Relaxed surfaces of MgSnAsP (I212121)

Miller indices refer to the conventional cell with roughly a = 6.0 Å, b = 6.1 Å, c = 11.8 Å. A slab's termination, or an adsorbate's site, needn't be the most stable one. Unless it was free, the lattice is the bulk crystal's, which may come from another functional.

A (001) slab (12 As, 12 Mg, 12 P and 12 Sn atoms), relaxed in r2SCAN+rVV10:
48
Lattice="6.0107 0 0 0 11.8681 0 0 0 31.8313" pbc="T T F"
As 2.449 2.154 7.087
As 0.615 3.785 7.087
Sn 4.533 2.974 8.578
Mg 1.288 5.583 8.825
Sn 3.807 8.165 8.828
Mg 1.77 0.394 8.858
P 3.119 10.358 9.923
P 5.97 7.427 10.002
P 5.882 1.427 10.115
P 3.18 4.534 10.109
Mg 1.536 2.967 11.364
Mg 1.487 8.95 11.375
Sn 4.522 11.767 11.54
Sn 4.597 5.961 11.59
As 3.008 1.48 12.954
As 0.077 4.397 13.011
As 3.027 7.511 12.978
As 0.03 10.29 13.038
Mg 4.524 2.936 14.504
Sn 1.562 5.945 14.466
Sn 1.519 11.866 14.485
Mg 4.523 8.893 14.593
P 0.053 1.484 15.916
P 2.997 4.429 15.89
P 0.104 7.418 15.916
P 2.997 10.407 15.941
Mg 4.523 5.942 17.238
Mg 4.524 0.031 17.328
Sn 1.519 2.969 17.346
Sn 1.562 8.89 17.365
As 0.03 4.545 18.793
As 0.077 10.439 18.82
As 3.008 1.487 18.877
As 3.027 7.324 18.853
Sn 4.597 8.875 20.241
Sn 4.522 3.068 20.292
Mg 1.536 0 20.467
Mg 1.487 5.885 20.457
P 5.882 1.54 21.716
P 3.18 10.301 21.723
P 5.97 7.409 21.829
P 3.119 4.478 21.908
Mg 1.77 2.573 22.973
Sn 3.807 6.67 23.003
Mg 1.288 9.252 23.006
Sn 4.533 11.862 23.253
As 2.449 0.813 24.744
As 0.615 11.05 24.744

A (110) slab (6 As, 6 Mg, 6 P and 6 Sn atoms), relaxed in r2SCAN+rVV10 with the first 8 atoms held:
24
Lattice="7.2046 0 0 -2.2536 6.8431 0 0 0 24.9385" pbc="T T F"
Mg 1.733 0.066 11.418
P 1.886 2.606 11.383
Sn 4.27 3.443 11.418
P 4.319 5.97 11.454
Mg 0.743 3.355 13.53
As 0.707 5.956 13.504
Sn 3.156 6.822 13.53
As 5.466 2.576 13.556
P 4.246 6.179 6.926
P 1.722 2.661 7.13
Mg 4.014 3.749 7.519
Sn 1.412 0.223 7.61
Mg 3.33 6.806 9.232
As 5.475 2.564 9.288
Sn 0.714 3.459 9.294
As 0.828 6.064 9.299
P 4.35 5.959 15.579
P 1.875 2.532 15.683
Sn -0.482 6.84 15.667
Mg 4.282 3.409 15.787
Mg 5.168 0.189 17.328
Sn 0.238 3.521 17.288
As 0.549 6.018 17.917
As 5.285 2.638 18.129

A (102) slab (10 As, 10 Mg, 10 P and 10 Sn atoms), relaxed in r2SCAN+rVV10:
40
Lattice="6.0107 0 0 0 16.6475 0 0 0 22.7771" pbc="T T F"
As 2.891 3.222 6.877
P 2.854 15.518 6.979
P 3.125 7.211 7.086
As 2.924 11.324 7.056
Mg 4.083 0.963 7.486
Mg 4.259 13.566 7.549
Sn 4.251 5.081 7.776
Sn 4.245 9.266 7.828
As 0.129 1.016 9.116
Sn 1.66 15.531 9.119
Mg 1.616 7.106 9.207
P 0.12 13.49 9.248
Mg 1.704 3.11 9.268
Sn 1.59 11.464 9.311
P 0.095 5.11 9.432
As 0.178 9.267 9.459
Mg 4.562 13.435 11.247
Sn 4.649 0.982 11.258
P 3.162 3.036 11.389
As 3.05 7.161 11.399
P 3.052 11.359 11.389
As 3.05 15.558 11.378
Sn 4.649 5.09 11.519
Mg 4.562 9.284 11.53
P 0.095 0.962 13.345
As 0.178 13.452 13.318
Mg 1.704 2.962 13.509
P 0.12 9.229 13.53
Sn 1.59 11.255 13.467
Mg 1.616 15.613 13.57
As 0.129 5.056 13.661
Sn 1.66 7.188 13.658
Sn 4.245 13.453 14.949
Sn 4.251 0.991 15.001
Mg 4.259 9.153 15.228
Mg 4.083 5.108 15.292
As 2.924 11.395 15.721
P 3.125 15.508 15.691
P 2.854 7.201 15.798
As 2.891 2.849 15.901

A (012) slab (10 As, 10 Mg, 10 P and 10 Sn atoms), relaxed in r2SCAN+rVV10:
40
Lattice="5.9341 0 0 0 16.7571 0 0 0 22.8303" pbc="T T F"
As 4.272 12.559 6.853
As 4.454 4.228 7.017
P 4.443 8.346 6.962
P 4.38 0.182 7.169
Mg 5.677 10.502 7.508
Mg 5.567 14.679 7.463
Sn 5.698 2.159 7.837
Sn 5.611 6.435 7.765
Mg 3.125 8.526 9.15
Sn 3.163 12.596 9.148
P 1.612 10.579 9.235
As 1.553 14.687 9.213
Sn 3.029 0.044 9.305
P 1.631 2.161 9.435
Mg 3.107 4.232 9.38
As 1.648 6.364 9.411
Sn 0.132 10.591 11.281
P 4.531 12.616 11.332
Mg 0.076 14.68 11.344
As 4.563 0.123 11.415
As 4.496 8.501 11.415
Mg 0.076 2.323 11.486
P 4.531 4.387 11.499
Sn 0.132 6.412 11.549
As 1.648 10.639 13.419
P 1.631 14.841 13.395
Sn 3.029 0.201 13.526
Mg 3.107 12.771 13.451
As 1.553 2.315 13.617
P 1.612 6.424 13.596
Sn 3.163 4.406 13.682
Mg 3.125 8.476 13.681
Sn 5.698 14.843 14.993
Sn 5.611 10.568 15.065
Mg 5.677 6.501 15.322
Mg 5.567 2.323 15.368
P 4.38 0.063 15.661
As 4.454 12.774 15.813
P 4.443 8.656 15.868
As 4.272 4.443 15.977

A (013) slab (16 As, 16 Mg, 16 P and 16 Sn atoms), relaxed in r2SCAN+rVV10 with the first 22 atoms held:
64
Lattice="5.9341 0 0 0 21.4811 0 0 0 27.3863" pbc="T T F"
Mg 0 8.088 11.572
Mg 2.967 18.828 11.572
As 4.487 5.982 12.06
As 1.52 16.723 12.06
Mg 0 3.876 12.547
Mg 2.967 14.617 12.547
P 4.451 1.831 12.849
P 1.484 12.572 12.849
Sn 2.967 10.569 13.27
Sn 0 21.309 13.27
As 1.447 8.505 13.693
As 4.414 19.246 13.693
Sn 2.967 6.441 14.116
Sn 0 17.182 14.116
P 1.484 4.438 14.537
P 4.451 15.179 14.537
Mg 2.967 2.393 14.839
Mg 0 13.133 14.839
As 1.52 0.287 15.326
As 4.487 11.028 15.326
Mg 0 8.922 15.814
Mg 2.967 19.663 15.814
Sn 0.541 6.372 7.43
As 2.334 20.754 7.457
P 4.271 5.192 7.883
P 1.469 16.179 7.867
Sn 2.8 18.283 8.202
As 1.204 11.733 8.454
As 4.095 0.573 8.638
Mg 5.27 3.02 8.566
Mg 2.555 13.938 8.645
Mg 0.192 20.51 9.193
P 1.456 7.58 9.543
Mg 2.652 9.868 9.466
P 4.723 18.432 9.715
Sn 2.949 5.578 9.992
Sn 0.038 16.27 9.978
As 1.362 3.415 10.315
As 4.443 14.22 10.399
Sn 0.088 12.13 10.732
Sn 2.919 1.361 10.882
P 4.46 10.156 11.239
P 1.466 20.864 11.311
P 4.433 6.886 16.075
P 1.493 17.595 16.148
Sn 5.886 4.909 16.504
Sn 3.055 15.62 16.655
As 1.476 13.53 16.987
As 4.329 2.854 17.071
Sn 5.916 0.691 17.394
Sn 3.005 11.48 17.408
P 1.756 9.318 17.671
P 4.423 20.171 17.843
Mg 5.619 17.882 17.92
Mg 3.159 7.241 18.193
As 1.128 5.696 18.748
Mg 5.522 13.812 18.741
Mg 2.303 3.25 18.82
As 4.171 16.018 18.932
Sn 5.767 9.468 19.184
P 1.304 1.077 19.503
P 4.436 11.572 19.519
As 5.301 6.996 19.929
Sn 3.508 21.378 19.957

A (100) slab (8 As, 8 Mg, 8 P and 8 Sn atoms), relaxed in r2SCAN+rVV10:
32
Lattice="6.0107 0 0 0 11.6742 0 0 0 26.2612" pbc="T T F"
As 0.858 3.405 7.205
P 2.563 4.994 7.253
Sn 1.966 1.336 8.648
Sn 4.59 4.199 8.726
Mg 1.737 6.752 8.83
Mg 4.046 10.992 9.088
As 2.945 8.792 9.984
P 0.136 0.178 10.11
P 5.85 5.902 10.162
As 3.152 2.843 10.42
Mg 1.525 4.498 11.561
Sn 4.437 7.346 11.634
Sn 1.43 10.279 11.588
Mg 4.656 1.359 11.812
As 0.091 3.012 13.15
P 3.046 5.824 13.128
As 5.92 8.85 13.111
P 2.965 11.661 13.133
Mg 1.355 7.196 14.449
Sn 1.573 1.509 14.628
Sn 4.58 4.442 14.673
Mg 4.486 10.336 14.7
As 2.858 8.68 15.841
P 0.161 0.064 16.099
P 5.875 6.015 16.151
As 3.065 2.955 16.277
Mg 1.965 5.155 17.173
Mg 4.274 0.915 17.432
Sn 1.421 10.036 17.535
Sn 4.045 7.173 17.613
P 3.448 10.831 19.008
As 5.153 9.243 19.056

A (211) slab (8 As, 8 Mg, 8 P and 8 Sn atoms), relaxed in r2SCAN+rVV10 with the first 12 atoms held:
32
Lattice="7.2046 0 0 -0.2537 11.14 0 0 0 24.4077" pbc="T T F"
Mg 6.504 7.556 10.427
As 4.022 8.287 10.699
Mg 5.24 3.467 11.034
P 2.875 4.35 11.357
Sn 3.966 10.681 11.707
As 1.77 0.332 12.06
Sn 2.827 6.675 12.348
P 0.442 7.436 12.698
Mg 1.806 2.749 13.021
As 6.53 3.48 13.293
Mg 0.289 9.8 13.628
P 5.129 10.683 13.951
Sn 5.411 6.177 7.215
P 2.891 5.895 7.402
As 1.485 2.019 7.895
Mg 3.854 1.446 8.433
P 0.131 9.111 8.604
Mg 2.316 7.981 8.661
Sn 1.714 4.419 9.066
As 6.413 5.094 9.408
Sn 0.659 0.186 9.646
P 5.496 1.077 10.181
Sn 6.478 5.798 14.383
As 3.992 6.742 14.737
Sn 5.421 1.898 14.925
Mg 3.484 9.286 15.221
P 3.081 2.694 15.273
Mg 2.466 5.004 15.926
As 1.162 9.777 16.231
Sn 1.479 1.124 16.273
P 0.087 5.026 16.743
As 6.759 2.778 17.129

A (010) slab (8 As, 8 Mg, 8 P and 8 Sn atoms), relaxed in r2SCAN+rVV10:
32
Lattice="5.9341 0 0 0 11.6742 0 0 0 26.3413" pbc="T T F"
As 4.951 7.83 7.083
P 0.733 6.241 7.302
Sn 5.433 4.333 8.609
Sn 2.892 7.101 8.705
Mg 5.522 9.708 8.832
Mg 3.538 2.149 9.093
P 4.523 0.037 10.112
As 1.391 3.111 10.074
As 1.58 8.862 10.145
P 4.288 5.787 10.344
Sn 0.104 1.476 11.623
Mg 5.922 7.269 11.563
Sn 3.028 10.334 11.683
Mg 2.818 4.447 11.801
P 1.577 0.104 13.108
As 4.42 2.903 13.163
P 1.39 5.941 13.234
As 4.481 8.74 13.178
Mg 0.149 10.284 14.541
Sn 5.873 4.496 14.658
Sn 2.863 7.313 14.719
Mg 2.979 1.431 14.779
P 4.613 11.624 15.997
As 1.387 3.025 16.196
P 4.378 5.874 16.229
As 1.577 8.948 16.267
Mg 5.363 7.986 17.248
Mg 3.379 3.871 17.509
Sn 0.075 1.264 17.636
Sn 3.468 10.17 17.733
P 2.234 0.403 19.039
As 3.95 1.993 19.258

A (103) slab (8 As, 8 Mg, 8 P and 8 Sn atoms), relaxed in r2SCAN+rVV10 with the first 12 atoms held:
32
Lattice="6.0107 0 0 -3.0053 10.6443 0 0 0 26.9351" pbc="T T F"
Sn 1.503 4.711 11.198
As 0 6.792 11.6
Mg 1.503 8.854 12.105
P 2.955 0.199 12.433
Mg 4.508 2.188 12.761
As 3.005 4.25 13.267
Sn -1.503 6.331 13.668
P 3.056 8.362 14.06
Sn -1.503 10.393 14.452
As 0 1.83 14.854
Mg 1.503 3.892 15.36
P -0.05 5.881 15.687
P -0.038 7.536 7.412
Sn 0.749 5.174 7.772
As 2.822 1.007 8.107
Sn 1.127 9.454 8.428
Mg 4.325 2.998 8.918
P 2.919 5.11 9.108
Mg -1.544 7.089 9.481
As 3.077 9.213 10.037
Sn 1.544 0.716 10.401
P 0.022 2.692 10.741
Mg 1.499 7.834 16.059
As -0.061 9.897 16.607
Sn 4.542 1.375 17.053
P 3.173 3.471 17.267
Sn -1.382 5.523 17.779
As 2.624 7.16 18.343
Mg -2.141 9.677 18.373
Mg 1.24 3.216 18.869
P -0.191 1.131 19.146
As 0.782 5.853 19.449

A (101) slab (12 As, 12 Mg, 12 P and 12 Sn atoms), relaxed in r2SCAN+rVV10 with the first 24 atoms held:
48
Lattice="7.2046 0 0 -2.1901 10.9255 0 0 0 30.8937" pbc="T T F"
Mg 1.733 0.858 11.746
Mg 4.24 6.321 11.746
P 0.664 3.058 12.45
P 3.171 8.52 12.45
Mg 5.504 2.434 13.154
Mg 0.806 7.897 13.154
As 4.276 4.651 13.74
As -0.421 10.114 13.74
Sn 1.827 4.122 14.426
Sn 4.334 9.584 14.426
P 5.351 0.795 15.095
P 0.653 6.258 15.095
Sn 2.966 0.292 15.764
Sn 5.473 5.755 15.764
As 1.77 2.494 16.45
As 4.278 7.957 16.45
Mg 6.494 1.98 17.036
Mg 1.796 7.443 17.036
P 5.425 4.179 17.74
P 0.727 9.642 17.74
Mg 3.06 3.556 18.444
Mg -1.637 9.018 18.444
As 6.53 0.31 19.03
As 1.832 5.773 19.03
P 3.445 1.141 7.539
As 1.878 9.94 8.12
Mg 1.035 1.531 8.209
As -0.436 3.653 8.288
Sn 4.416 2.908 9.222
P 3.218 5.126 9.632
Sn -0.075 8.783 9.563
P -1.707 10.615 9.818
Sn 0.902 4.533 10.358
Sn 3.129 10.172 10.547
As -0.405 6.755 11.084
As 4.205 1.404 11.313
Sn -0.579 5.233 19.74
Sn 1.905 10.649 19.724
P 2.895 1.883 20.421
P 5.367 7.353 20.353
Sn 0.457 1.467 21.132
Sn 3.102 6.475 21.224
Mg 4.114 3.631 21.743
As 1.813 8.823 21.715
As -0.519 3.786 21.936
Mg -0.751 8.924 21.972
Mg 3.475 10.256 22.896
P 0.705 0.053 23.202
